Relaxed structures: R-3c TeO3(01-12) on P2/c ScTaO4(010)

1 cell of TeO3(01-12) on 1 of ScTaO4(010), with [2-1-10] along [100]; the film is strained by −0.3% and −2.8% in the plane and +0.0% along its normal. The learned potential PET-MAD placed the film on the substrate, for up to three pairs of terminations. DFT then relaxed up to 6 Å on each side of the interface, with the rest of the substrate held and the rest of the film rigid, and the same atoms of each slab alone.

The interface (68 O, 8 Sc, 8 Ta and 12 Te atoms), relaxed in r2SCAN+rVV10:
96
Lattice="4.8034 0 0 0.1299 5.1068 0 0 0 57.6" pbc="T T F"
O 3.561 0.28 7.256
O 1.292 2.287 7.256
Sc 4.893 3.837 7.865
Ta 2.425 1.281 8.343
O 3.543 2.829 8.876
O 1.44 4.843 8.88
O 3.469 0.292 10.029
O 1.389 2.269 10.027
Ta 2.499 3.831 10.488
Sc 0.033 1.276 11.247
O 3.742 3.024 11.644
O 1.253 4.637 11.645
O 3.681 0.482 12.921
O 1.187 2.072 12.921
Sc 0.097 3.83 13.277
Ta 2.434 1.277 14.101
O 3.522 2.881 14.51
O 1.476 4.779 14.51
O 3.458 0.328 15.707
O 1.411 2.226 15.707
Ta 2.499 3.83 16.116
Sc 0.032 1.277 16.94
O 3.746 3.035 17.296
O 1.252 4.625 17.296
O 3.681 0.482 18.597
O 1.187 2.072 18.597
Sc 0.097 3.83 18.952
Ta 2.434 1.277 19.777
O 3.522 2.881 20.185
O 1.476 4.779 20.185
O 3.458 0.328 21.382
O 1.411 2.226 21.382
Ta 2.499 3.83 21.791
Sc 0.032 1.277 22.616
O 3.746 3.035 22.971
O 1.252 4.625 22.971
O 3.671 0.471 24.136
O 1.159 2.066 24.322
Sc 4.813 3.826 24.683
Ta 2.433 1.169 25.369
O 1.623 4.586 25.708
O 3.695 2.573 26.044
O 3.749 5.06 26.648
O 1.621 1.972 27.168
Ta 2.535 3.751 27.508
Sc 4.728 1.055 27.884
O 0.942 4.385 28.066
O 3.838 2.657 28.937
O 2.984 0.019 29.049
O 0.635 1.035 30.067
O 1.395 3.485 30.332
Te 2.163 0.027 30.74
Te 4.539 2.617 30.744
O 3.012 1.624 31.314
O 3.819 4.21 31.403
O 0.455 2.351 32.503
O 1.522 4.99 32.491
O 2.985 3.158 33.745
O 3.674 0.609 33.789
Te 4.545 2.234 34.281
Te 2.206 4.792 34.281
O 1.303 1.317 34.821
O 0.606 3.865 34.778
O 3.852 2.098 36.061
O 2.889 4.617 36.062
O 0.502 0.283 37.303
O 1.331 2.847 37.341
Te 4.535 1.935 37.835
Te 2.199 4.489 37.836
O 2.935 1.026 38.327
O 3.763 3.585 38.369
O 0.415 1.778 39.61
O 1.508 4.366 39.61
O 3.661 0.008 40.889
O 2.962 2.551 40.852
Te 4.529 1.65 41.384
Te 2.192 4.203 41.383
O 1.289 0.746 41.917
O 0.591 3.294 41.875
O 3.838 1.527 43.158
O 2.875 4.046 43.158
O 1.317 2.276 44.438
O 0.618 4.819 44.4
Te 2.188 3.907 44.905
Te 4.524 1.348 44.989
O 2.914 0.415 45.498
O 3.736 2.999 45.518
O 1.366 3.774 46.647
O 0.404 1.174 46.825
O 2.984 1.962 47.874
O 3.816 4.419 48.074
Te 2.13 3.576 48.331
Te 4.491 1.02 48.686
O 1.339 0.048 49.139
O 0.732 2.633 49.205
O 3.795 1.024 50.344

The strained slab of R-3c TeO3(01-12) alone (36 O and 12 Te atoms), relaxed in r2SCAN+rVV10:
48
Lattice="4.8034 0 0 0.1299 5.1068 0 0 0 34.56" pbc="T T F"
O 2.938 5.088 6.577
O 1.186 3.491 7.738
O 0.469 0.974 7.806
Te 2.249 5.102 8.212
Te 4.597 2.547 8.576
O 2.931 1.697 8.837
O 3.734 4.142 9.035
O 1.548 4.963 10.092
O 0.541 2.358 10.259
O 3.689 0.622 11.429
O 3.014 3.141 11.416
Te 2.214 4.784 11.904
Te 4.557 2.225 11.997
O 1.317 1.305 12.495
O 0.619 3.854 12.453
O 3.865 2.087 13.736
O 2.903 4.605 13.736
O 0.516 0.272 14.978
O 1.345 2.836 15.015
Te 4.549 1.924 15.509
Te 2.213 4.478 15.51
O 2.949 1.015 16.001
O 3.776 3.573 16.044
O 0.429 1.766 17.284
O 1.522 4.355 17.284
O 2.975 2.54 18.526
O 3.804 5.104 18.564
Te 4.542 1.639 19.058
Te 2.205 4.192 19.058
O 0.605 3.283 19.549
O 1.302 0.735 19.592
O 3.851 1.516 20.832
O 2.888 4.035 20.832
O 1.33 2.265 22.112
O 0.631 4.808 22.074
Te 2.201 3.896 22.579
Te 4.537 1.337 22.663
O 2.928 0.404 23.172
O 3.75 2.988 23.193
O 1.38 3.763 24.322
O 0.417 1.163 24.499
O 2.997 1.951 25.548
O 3.829 4.408 25.748
Te 2.143 3.565 26.006
Te 4.504 1.009 26.36
O 1.352 0.037 26.813
O 0.745 2.622 26.88
O 3.808 1.013 28.018
